Relaxed structures from a DFT study of interstitial B at the Σ3 (111)[1-10] symmetric tilt grain boundary in CsCl-type NiAl

They can include metastable forms and reference structures, such as a clean host or a free molecule. Learned potentials proposed many of the starting structures, and made any amorphous part.

A periodic cell (Al64BNi64), relaxed in r2SCAN with the first 20 atoms held:
129
Lattice="8.0999 0 0 4.05 7.0148 0 0 0 27.1272" pbc="T T T"
Al 1.012 0.585 0
Al 5.062 0.585 0
Al 3.037 4.092 0
Al 7.087 4.092 0
Ni 5.062 2.923 1.181
Ni 9.112 2.923 1.181
Ni 7.087 6.43 1.181
Ni 11.137 6.43 1.181
Al 3.037 1.754 1.759
Al 7.087 1.754 1.759
Al 5.062 5.261 1.759
Al 9.112 5.261 1.759
Al 3.037 1.754 25.368
Al 7.087 1.754 25.368
Al 5.062 5.261 25.368
Al 9.112 5.261 25.368
Ni 5.062 2.923 25.946
Ni 9.112 2.923 25.946
Ni 7.087 6.43 25.946
Ni 11.137 6.43 25.946
Ni 1.012 0.584 2.576
Ni 5.063 0.585 2.579
Ni 3.039 4.094 2.575
Ni 7.088 4.092 2.569
Al 5.067 2.927 3.515
Al 9.114 2.926 3.511
Al 7.09 6.43 3.515
Al 11.14 6.432 3.52
Ni 3.041 1.757 4.256
Ni 7.093 1.757 4.274
Ni 5.066 5.264 4.281
Ni 9.117 5.263 4.276
Al 1.016 0.586 5.097
Al 5.069 0.588 5.098
Al 3.044 4.097 5.097
Al 7.092 4.095 5.09
Ni 9.113 2.931 5.944
Ni 5.078 2.938 5.958
Ni 7.09 6.421 5.958
Ni 11.145 6.434 5.978
Al 3.046 1.756 6.706
Al 7.094 1.755 6.756
Al 5.065 5.267 6.773
Al 9.121 5.266 6.756
Ni 1.02 0.589 7.567
Ni 5.073 0.586 7.567
Ni 3.044 4.095 7.567
Ni 7.093 4.097 7.551
Al 5.077 2.935 8.424
Al 9.115 2.93 8.408
Al 7.091 6.425 8.424
Al 11.148 6.433 8.45
Ni 3.05 1.756 9.099
Ni 7.104 1.772 9.232
Ni 9.113 5.252 9.231
Ni 5.066 5.269 9.286
Al 1.018 0.593 10.021
Al 5.088 0.58 10.005
Al 3.042 4.1 10.021
Al 7.091 4.101 10.002
Ni 9.076 2.956 10.911
Ni 5.104 2.969 10.955
Ni 7.079 6.391 10.955
Ni 11.166 6.427 11.02
Al 3.112 1.724 11.467
Al 7.088 1.763 11.756
Al 5.022 5.298 11.839
Al 9.116 5.275 11.755
Ni 5.067 0.595 12.366
Ni 1.139 0.751 12.391
Ni 2.969 3.92 12.391
Ni 7.039 4.133 12.36
B 2.644 2.003 13.563
Al 5.053 2.888 13.564
Al 8.855 3.083 13.564
Al 7.123 6.477 13.564
Al 11.113 6.457 13.564
Ni 1.139 0.75 14.736
Ni 2.969 3.922 14.736
Ni 5.067 0.595 14.761
Ni 7.039 4.133 14.767
Al 5.022 5.298 15.288
Al 7.088 1.763 15.371
Al 9.115 5.276 15.372
Al 3.112 1.724 15.66
Ni 11.166 6.427 16.107
Ni 5.104 2.969 16.172
Ni 9.076 2.957 16.216
Ni 7.079 6.391 16.172
Al 1.018 0.593 17.106
Al 5.088 0.58 17.122
Al 3.042 4.1 17.106
Al 7.091 4.101 17.125
Ni 5.066 5.269 17.841
Ni 7.104 1.772 17.895
Ni 9.113 5.252 17.896
Ni 3.05 1.756 18.028
Al 5.077 2.935 18.703
Al 9.115 2.93 18.719
Al 7.091 6.425 18.703
Al 11.148 6.433 18.677
Ni 1.02 0.589 19.561
Ni 5.073 0.586 19.56
Ni 3.044 4.095 19.56
Ni 7.093 4.097 19.576
Al 3.046 1.756 20.421
Al 7.094 1.756 20.371
Al 5.066 5.267 20.354
Al 9.121 5.266 20.371
Ni 11.145 6.434 21.149
Ni 5.078 2.938 21.169
Ni 9.113 2.931 21.183
Ni 7.09 6.421 21.169
Al 1.016 0.586 22.03
Al 5.069 0.588 22.029
Al 3.044 4.098 22.03
Al 7.092 4.096 22.037
Ni 5.066 5.264 22.846
Ni 3.041 1.757 22.871
Ni 7.093 1.757 22.853
Ni 9.117 5.263 22.851
Al 5.067 2.927 23.612
Al 9.114 2.926 23.616
Al 7.09 6.43 23.612
Al 11.14 6.432 23.607
Ni 5.063 0.585 24.548
Ni 1.012 0.584 24.552
Ni 3.039 4.094 24.552
Ni 7.088 4.092 24.558

A periodic cell (Al64BNi64), relaxed in r2SCAN with the first 20 atoms held:
129
Lattice="8.0999 0 0 4.05 7.0148 0 0 0 27.1272" pbc="T T T"
Al 1.012 0.585 0
Al 5.062 0.585 0
Al 3.037 4.092 0
Al 7.087 4.092 0
Ni 5.062 2.923 1.181
Ni 9.112 2.923 1.181
Ni 7.087 6.43 1.181
Ni 11.137 6.43 1.181
Al 3.037 1.754 1.759
Al 7.087 1.754 1.759
Al 5.062 5.261 1.759
Al 9.112 5.261 1.759
Al 3.037 1.754 25.368
Al 7.087 1.754 25.368
Al 5.062 5.261 25.368
Al 9.112 5.261 25.368
Ni 5.062 2.923 25.946
Ni 9.112 2.923 25.946
Ni 7.087 6.43 25.946
Ni 11.137 6.43 25.946
Ni 1.013 0.585 2.575
Ni 5.062 0.585 2.575
Ni 3.038 4.093 2.567
Ni 7.088 4.095 2.574
Al 5.064 2.927 3.511
Al 9.117 2.927 3.511
Al 7.091 6.434 3.517
Al 11.141 6.432 3.512
Ni 3.042 1.758 4.272
Ni 7.092 1.759 4.256
Ni 5.068 5.266 4.274
Ni 9.117 5.266 4.273
Al 1.019 0.589 5.094
Al 5.067 0.589 5.094
Al 3.043 4.098 5.082
Al 7.093 4.1 5.092
Ni 5.062 2.936 5.946
Ni 9.127 2.936 5.946
Ni 7.095 6.436 5.97
Ni 11.145 6.425 5.952
Al 3.044 1.757 6.749
Al 7.094 1.76 6.702
Al 5.072 5.27 6.758
Al 9.116 5.27 6.757
Ni 3.044 4.098 7.536
Ni 1.021 0.591 7.564
Ni 5.067 0.591 7.563
Ni 7.094 4.101 7.559
Al 5.065 2.937 8.408
Al 9.125 2.936 8.408
Al 7.095 6.438 8.441
Al 11.145 6.429 8.414
Ni 7.094 1.76 9.095
Ni 3.046 1.768 9.217
Ni 5.074 5.27 9.246
Ni 9.119 5.27 9.246
Al 1.032 0.592 10.02
Al 5.063 0.592 10.02
Al 3.048 4.102 9.974
Al 7.098 4.108 10.013
Ni 5.041 2.961 10.925
Ni 9.159 2.961 10.925
Ni 11.15 6.4 10.93
Ni 7.101 6.436 11.014
Al 7.099 1.753 11.459
Al 3.051 1.743 11.727
Al 5.104 5.296 11.772
Al 9.098 5.295 11.771
Ni 3.053 4.12 12.312
Ni 0.944 0.67 12.408
Ni 5.156 0.667 12.408
Ni 7.102 3.972 12.389
Al 4.865 3.026 13.499
Al 9.341 3.03 13.498
Al 11.15 6.277 13.522
Al 7.101 6.5 13.594
Al 7.108 1.909 14.034
Ni 7.1 4.238 14.716
Ni 0.879 0.594 14.801
Ni 5.238 0.601 14.804
Ni 3.051 4.065 14.778
Al 3.051 1.746 15.417
Al 5.079 5.25 15.389
Al 9.121 5.251 15.392
Ni 5.328 2.809 16.033
Ni 8.862 2.803 16.026
B 7.087 1.374 16.103
Ni 11.151 6.341 16.153
Ni 7.1 6.467 16.184
Al 0.997 0.58 17.143
Al 5.093 0.58 17.146
Al 3.044 4.02 17.096
Al 7.098 4.139 17.109
Ni 3.044 1.703 17.943
Ni 5.051 5.268 17.913
Ni 9.138 5.271 17.916
Ni 7.095 1.847 17.994
Al 5.057 2.929 18.688
Al 9.132 2.93 18.687
Al 7.094 6.416 18.717
Al 11.145 6.431 18.713
Ni 3.044 4.075 19.531
Ni 1.014 0.591 19.581
Ni 5.075 0.59 19.582
Ni 7.094 4.09 19.572
Al 3.044 1.746 20.392
Al 7.094 1.758 20.422
Al 5.063 5.257 20.377
Al 9.125 5.257 20.378
Ni 5.06 2.922 21.172
Ni 9.128 2.922 21.172
Ni 7.094 6.409 21.167
Ni 11.144 6.435 21.168
Al 1.02 0.582 22.041
Al 5.065 0.582 22.041
Al 3.043 4.093 22.024
Al 7.093 4.088 22.038
Ni 3.042 1.754 22.865
Ni 7.092 1.754 22.876
Ni 5.066 5.258 22.854
Ni 9.118 5.258 22.855
Al 5.063 2.924 23.613
Al 9.118 2.924 23.613
Al 7.091 6.427 23.613
Al 11.141 6.427 23.612
Ni 1.013 0.585 24.555
Ni 5.062 0.585 24.555
Ni 3.038 4.094 24.553
Ni 7.088 4.089 24.555

A periodic cell (Al64BNi64), relaxed in r2SCAN with the first 20 atoms held:
129
Lattice="8.0999 0 0 4.05 7.0148 0 0 0 27.1272" pbc="T T T"
Al 1.012 0.585 0
Al 5.062 0.585 0
Al 3.037 4.092 0
Al 7.087 4.092 0
Ni 5.062 2.923 1.181
Ni 9.112 2.923 1.181
Ni 7.087 6.43 1.181
Ni 11.137 6.43 1.181
Al 3.037 1.754 1.759
Al 7.087 1.754 1.759
Al 5.062 5.261 1.759
Al 9.112 5.261 1.759
Al 3.037 1.754 25.368
Al 7.087 1.754 25.368
Al 5.062 5.261 25.368
Al 9.112 5.261 25.368
Ni 5.062 2.923 25.946
Ni 9.112 2.923 25.946
Ni 7.087 6.43 25.946
Ni 11.137 6.43 25.946
Ni 1.02 0.584 2.57
Ni 5.07 0.584 2.566
Ni 3.045 4.081 2.577
Ni 7.095 4.084 2.576
Al 5.09 2.917 3.529
Al 9.134 2.92 3.53
Al 7.111 6.415 3.514
Al 11.16 6.415 3.507
Ni 3.068 1.745 4.267
Ni 7.126 1.731 4.258
Ni 5.087 5.247 4.285
Ni 9.147 5.252 4.282
Al 1.055 0.573 5.081
Al 5.097 0.578 5.077
Al 3.073 4.068 5.102
Al 7.125 4.071 5.106
Ni 11.186 6.406 5.94
Ni 5.085 2.9 6.008
Ni 9.181 2.889 6.012
Ni 7.133 6.441 5.955
Al 7.143 1.733 6.722
Al 5.126 5.221 6.75
Al 9.15 5.227 6.743
Al 3.096 1.734 6.8
Ni 1.044 0.529 7.527
Ni 5.17 0.552 7.512
Ni 7.14 4.012 7.575
Ni 3.074 4.106 7.575
Al 11.212 6.377 8.414
Al 7.165 6.453 8.354
Al 9.28 2.829 8.501
Al 5.026 2.851 8.507
Ni 7.177 1.677 9.152
Ni 5.161 5.225 9.2
Ni 9.197 5.164 9.186
Al 5.21 0.545 9.948
Al 1.058 0.566 9.995
Al 7.126 3.942 9.974
Ni 3.138 1.698 10.098
Al 3.087 4.146 10.101
Ni 7.404 6.159 10.646
Ni 9.119 2.961 11.024
Ni 11.228 6.557 10.962
Ni 5.043 3.094 11.085
B 2.63 0.489 11.689
Al 6.974 1.827 11.723
Al 5.292 5.501 11.692
Al 9.25 5.294 11.858
Ni 4.687 0.726 12.26
Ni 7.149 4.174 12.343
Ni 0.905 0.829 12.469
Al 2.944 2.377 12.535
Ni 3.334 4.608 12.463
Al 5.213 3.081 13.613
Al 11.027 6.701 13.6
Al 8.8 3.03 13.708
Al 7.06 6.465 13.677
Ni 4.978 0.709 14.708
Ni 2.886 4.039 14.667
Ni 0.914 0.68 14.81
Ni 6.995 4.224 14.809
Al 4.915 5.341 15.304
Al 2.953 1.811 15.435
Al 9.055 5.362 15.363
Al 6.995 1.844 15.451
Ni 4.984 3.021 16.172
Ni 9.03 3.023 16.213
Ni 6.987 6.498 16.187
Ni 11.045 6.506 16.161
Al 0.931 0.654 17.136
Al 4.993 0.66 17.091
Al 2.963 4.161 17.076
Al 7.013 4.164 17.141
Ni 4.982 5.32 17.85
Ni 2.975 1.812 17.904
Ni 7.029 1.828 17.937
Ni 9.054 5.332 17.874
Al 4.999 2.985 18.698
Al 9.061 2.988 18.714
Al 7.022 6.483 18.703
Al 11.076 6.484 18.694
Ni 5.009 0.632 19.548
Ni 0.953 0.635 19.57
Ni 2.99 4.142 19.553
Ni 7.038 4.135 19.576
Al 2.991 1.798 20.372
Al 7.037 1.797 20.385
Al 5.013 5.307 20.355
Al 9.067 5.309 20.363
Ni 5.016 2.969 21.167
Ni 9.07 2.968 21.174
Ni 7.041 6.467 21.16
Ni 11.095 6.47 21.166
Al 0.98 0.617 22.031
Al 5.026 0.617 22.024
Al 3.004 4.126 22.025
Al 7.053 4.126 22.034
Ni 3.01 1.785 22.85
Ni 5.034 5.29 22.848
Ni 9.088 5.289 22.846
Ni 7.058 1.781 22.855
Al 5.042 2.943 23.611
Al 9.092 2.944 23.613
Al 11.117 6.45 23.61
Al 7.069 6.45 23.609
Ni 5.055 0.591 24.549
Ni 1.006 0.59 24.55
Ni 3.03 4.099 24.551
Ni 7.08 4.098 24.553

A slab (Al64BNi64), relaxed in r2SCAN with the first 20 atoms held:
129
Lattice="8.0999 0 0 4.05 7.0148 0 0 0 38.69" pbc="T T F"
Al 3.035 1.76 18.097
Al 7.085 1.76 18.097
Al 5.06 5.267 18.097
Al 9.11 5.267 18.097
Ni 5.06 2.929 18.69
Ni 9.11 2.929 18.69
Ni 7.085 6.436 18.69
Ni 11.135 6.436 18.69
Al 1.01 0.59 19.867
Al 5.06 0.59 19.867
Al 3.035 4.098 19.867
Al 7.085 4.098 19.867
Ni 5.06 2.929 21.057
Ni 9.11 2.929 21.057
Ni 7.085 6.436 21.057
Ni 11.135 6.436 21.057
Al 3.035 1.76 21.625
Al 7.085 1.76 21.625
Al 5.06 5.267 21.625
Al 9.11 5.267 21.625
Al 5.056 2.922 6.524
Al 9.106 2.922 6.523
Al 7.081 6.43 6.524
Al 11.131 6.43 6.524
Ni 1.006 0.581 7.367
Ni 5.056 0.581 7.367
Ni 3.03 4.088 7.367
Ni 7.081 4.088 7.367
Al 3.031 1.751 8.04
Al 7.081 1.751 8.04
Al 5.056 5.258 8.04
Al 9.106 5.258 8.04
Ni 5.056 2.919 8.956
Ni 9.106 2.919 8.956
Ni 7.081 6.427 8.956
Ni 11.131 6.427 8.956
Al 1.006 0.583 9.782
Al 5.056 0.583 9.782
Al 3.031 4.09 9.782
Al 7.081 4.09 9.782
Ni 3.031 1.753 10.591
Ni 7.082 1.753 10.591
Ni 5.056 5.26 10.591
Ni 9.107 5.26 10.591
Al 5.057 2.922 11.423
Al 9.107 2.922 11.423
Al 7.082 6.429 11.423
Al 11.132 6.429 11.423
Ni 1.007 0.587 12.27
Ni 5.057 0.587 12.27
Ni 3.032 4.094 12.27
Ni 7.082 4.094 12.27
Al 3.032 1.755 13.083
Al 7.082 1.755 13.083
Al 5.057 5.262 13.083
Al 9.107 5.262 13.083
Ni 5.057 2.923 13.886
Ni 9.107 2.923 13.886
Ni 7.082 6.431 13.886
Ni 11.132 6.431 13.886
Al 5.058 0.587 14.75
Al 1.008 0.587 14.751
Al 3.033 4.094 14.75
Al 7.083 4.094 14.75
Ni 3.033 1.756 15.568
Ni 7.083 1.756 15.569
Ni 5.058 5.264 15.569
Ni 9.108 5.264 15.569
Al 5.059 2.926 16.342
Al 9.109 2.926 16.342
Al 7.084 6.434 16.342
Al 11.134 6.434 16.342
Ni 1.01 0.59 17.283
Ni 5.06 0.59 17.282
Ni 3.035 4.098 17.283
Ni 7.085 4.098 17.283
Ni 1.01 0.586 22.454
Ni 5.06 0.59 22.47
Ni 3.038 4.099 22.454
Ni 7.082 4.099 22.454
Al 5.06 2.928 23.404
Al 9.11 2.927 23.383
Al 7.085 6.434 23.404
Al 11.136 6.434 23.404
Ni 3.033 1.759 24.152
Ni 7.088 1.759 24.152
Ni 5.06 5.265 24.161
Ni 9.11 5.262 24.151
Al 1.01 0.583 24.99
Al 5.06 0.589 24.994
Al 3.04 4.099 24.99
Al 7.081 4.099 24.99
Ni 9.11 2.927 25.794
Ni 5.06 2.933 25.866
Ni 7.081 6.433 25.865
Ni 11.14 6.433 25.865
Al 3.037 1.757 26.645
Al 7.084 1.756 26.645
Al 9.111 5.266 26.645
Al 5.061 5.265 26.668
Ni 1.011 0.575 27.476
Ni 5.061 0.589 27.467
Ni 3.047 4.103 27.475
Ni 7.074 4.103 27.475
Al 9.111 2.928 28.21
Al 5.061 2.924 28.355
Al 7.088 6.436 28.356
Al 11.133 6.436 28.356
Ni 3.017 1.768 29.127
Ni 7.104 1.768 29.126
Ni 9.111 5.243 29.127
Ni 5.061 5.265 29.194
Al 1.011 0.56 29.947
Al 5.061 0.589 29.914
Al 3.06 4.11 29.947
Al 7.061 4.11 29.946
Ni 9.11 2.924 30.601
Ni 5.061 2.958 30.905
Ni 7.059 6.417 30.906
Ni 11.163 6.417 30.906
Al 3.063 1.742 31.661
Al 7.058 1.741 31.66
Al 9.111 5.294 31.663
Al 5.062 5.265 31.766
Ni 5.061 0.587 32.181
Ni 1.01 0.829 32.278
Ni 2.831 3.976 32.278
Ni 7.292 3.975 32.277
B 9.112 2.932 32.518

A slab (Al64BNi64), relaxed in r2SCAN with the first 20 atoms held:
129
Lattice="8.0999 0 0 4.05 7.0148 0 0 0 38.69" pbc="T T F"
Al 3.035 1.76 18.097
Al 7.085 1.76 18.097
Al 5.06 5.267 18.097
Al 9.11 5.267 18.097
Ni 5.06 2.929 18.69
Ni 9.11 2.929 18.69
Ni 7.085 6.436 18.69
Ni 11.135 6.436 18.69
Al 1.01 0.59 19.867
Al 5.06 0.59 19.867
Al 3.035 4.098 19.867
Al 7.085 4.098 19.867
Ni 5.06 2.929 21.057
Ni 9.11 2.929 21.057
Ni 7.085 6.436 21.057
Ni 11.135 6.436 21.057
Al 3.035 1.76 21.625
Al 7.085 1.76 21.625
Al 5.06 5.267 21.625
Al 9.11 5.267 21.625
B 3.034 1.75 6.333
Al 5.053 2.926 6.444
Al 9.114 2.927 6.444
Al 7.084 6.437 6.443
Al 11.133 6.438 6.565
Ni 1.151 0.671 7.274
Ni 4.918 0.67 7.274
Ni 3.034 3.936 7.277
Ni 7.083 4.095 7.261
Al 7.084 1.746 8.001
Al 5.05 5.271 8
Al 9.118 5.27 8.001
Al 3.034 1.759 8.448
Ni 5.11 2.956 8.91
Ni 9.059 2.956 8.91
Ni 7.084 6.376 8.909
Ni 11.134 6.429 8.965
Al 7.084 4.096 9.747
Al 1 0.584 9.769
Al 5.068 0.584 9.769
Al 3.034 4.104 9.77
Ni 7.084 1.772 10.571
Ni 5.071 5.26 10.569
Ni 9.098 5.259 10.569
Ni 3.034 1.757 10.77
Al 5.069 2.932 11.41
Al 9.1 2.932 11.411
Al 7.084 6.423 11.411
Al 11.134 6.435 11.408
Ni 7.084 4.098 12.25
Ni 1.012 0.592 12.265
Ni 5.056 0.592 12.265
Ni 3.034 4.094 12.266
Al 3.034 1.759 13.149
Al 7.084 1.758 13.075
Al 5.058 5.267 13.075
Al 9.111 5.267 13.075
Ni 5.072 2.934 13.887
Ni 9.097 2.934 13.888
Ni 7.084 6.421 13.889
Ni 11.134 6.434 13.86
Al 1.007 0.588 14.748
Al 5.062 0.588 14.748
Al 3.035 4.1 14.748
Al 7.085 4.097 14.745
Ni 3.035 1.758 15.599
Ni 7.085 1.761 15.569
Ni 5.062 5.264 15.57
Ni 9.107 5.264 15.57
Al 5.062 2.929 16.341
Al 9.107 2.929 16.341
Al 7.085 6.432 16.341
Al 11.135 6.435 16.333
Ni 1.009 0.59 17.278
Ni 5.061 0.59 17.278
Ni 3.035 4.098 17.277
Ni 7.085 4.097 17.285
Ni 1.01 0.59 22.462
Ni 5.06 0.59 22.462
Ni 3.035 4.097 22.462
Ni 7.085 4.097 22.461
Al 5.06 2.926 23.397
Al 9.11 2.926 23.397
Al 7.085 6.433 23.397
Al 11.135 6.434 23.397
Ni 3.035 1.756 24.156
Ni 7.085 1.756 24.158
Ni 5.06 5.263 24.157
Ni 9.11 5.263 24.157
Al 1.01 0.586 24.991
Al 5.06 0.586 24.991
Al 3.035 4.094 24.991
Al 7.085 4.094 24.991
Ni 5.06 2.925 25.845
Ni 9.11 2.925 25.845
Ni 7.085 6.433 25.845
Ni 11.135 6.433 25.846
Al 3.035 1.755 26.653
Al 7.085 1.755 26.654
Al 5.06 5.262 26.654
Al 9.11 5.262 26.654
Ni 1.01 0.585 27.467
Ni 5.06 0.585 27.467
Ni 3.035 4.093 27.467
Ni 7.085 4.093 27.468
Al 5.06 2.924 28.331
Al 9.11 2.924 28.331
Al 7.085 6.432 28.331
Al 11.135 6.432 28.331
Ni 3.035 1.754 29.136
Ni 7.085 1.754 29.136
Ni 5.06 5.262 29.136
Ni 9.11 5.262 29.136
Al 1.01 0.585 29.916
Al 5.06 0.585 29.916
Al 3.035 4.093 29.916
Al 7.085 4.093 29.916
Ni 5.06 2.923 30.858
Ni 9.11 2.923 30.858
Ni 7.085 6.43 30.858
Ni 11.135 6.43 30.858
Al 3.035 1.754 31.673
Al 7.085 1.754 31.673
Al 5.06 5.261 31.673
Al 9.11 5.261 31.673
Ni 1.01 0.585 32.183
Ni 5.06 0.585 32.183
Ni 3.035 4.092 32.183
Ni 7.085 4.092 32.183
